Relaxed structures: P42/mnm SnO2(110) on F-43m SiC(110)

2 cells of SnO2(110) on 3 of SiC(110), with [001] along [1-10]; the film is strained by −2.9% and −4.0% in the plane and +1.7% along its normal. The learned potential PET-MAD placed the film on the substrate, for up to three pairs of terminations. DFT then relaxed up to 6 Å on each side of the interface, with the rest of the substrate held and the rest of the film rigid, and the same atoms of each slab alone.

The strained slab of P42/mnm SnO2(110) alone (48 O and 24 Sn atoms), relaxed in r2SCAN+rVV10:
72
Lattice="3.0762 0 0 0 13.051 0 0 0 33.6" pbc="T T F"
O 3.074 6.386 6.879
O 3.074 12.912 6.878
O 1.536 4.105 7.843
O 1.537 10.631 7.843
Sn 1.536 6.177 8.074
Sn 1.536 12.703 8.073
O 1.536 1.676 8.426
Sn 3.074 2.938 8.403
O 1.537 8.201 8.428
Sn 3.075 9.463 8.403
O 3.074 5.987 9.549
O 3.074 12.514 9.548
O 3.074 3.068 10.384
O 3.074 9.592 10.384
O 1.537 0.968 11.58
Sn 3.075 6.189 11.606
O 1.536 7.494 11.58
Sn 3.075 12.714 11.606
Sn 1.536 2.951 11.73
Sn 1.536 9.477 11.73
O 1.536 4.93 11.775
O 1.537 11.456 11.775
O 3.074 2.935 13.021
O 3.074 9.46 13.021
O 3.075 6.194 13.745
O 3.075 12.719 13.745
O 1.537 1.66 15.088
Sn 3.075 2.932 15.092
O 1.537 4.205 15.094
Sn 1.536 6.195 15.092
O 1.537 8.185 15.088
Sn 3.075 9.458 15.092
O 1.537 10.73 15.094
Sn 1.536 12.721 15.092
O 3.074 6.197 16.439
O 3.074 12.723 16.439
O 3.075 2.931 17.163
O 3.075 9.457 17.163
O 1.537 0.942 18.512
Sn 1.536 2.933 18.511
O 1.537 4.923 18.507
Sn 3.075 6.195 18.511
O 1.537 7.468 18.512
Sn 1.536 9.458 18.511
O 1.537 11.448 18.507
Sn 3.075 12.721 18.511
O 3.074 2.935 19.857
O 3.074 9.46 19.857
O 3.075 6.194 20.582
O 3.075 12.719 20.582
O 1.536 1.668 21.832
O 1.536 8.194 21.832
Sn 1.536 6.212 21.872
Sn 1.536 12.738 21.872
Sn 3.074 2.927 21.993
O 1.536 4.228 22.025
Sn 3.074 9.453 21.993
O 1.536 10.753 22.025
O 3.074 6.318 23.214
O 3.074 12.844 23.214
O 3.073 2.736 24.054
O 3.073 9.262 24.054
O 1.536 4.935 25.208
Sn 3.073 6.199 25.202
O 1.536 11.461 25.208
Sn 3.073 12.724 25.202
Sn 1.534 2.908 25.525
Sn 1.534 9.434 25.525
O 1.536 0.838 25.755
O 1.536 7.364 25.755
O 3.072 3.091 26.723
O 3.072 9.617 26.723
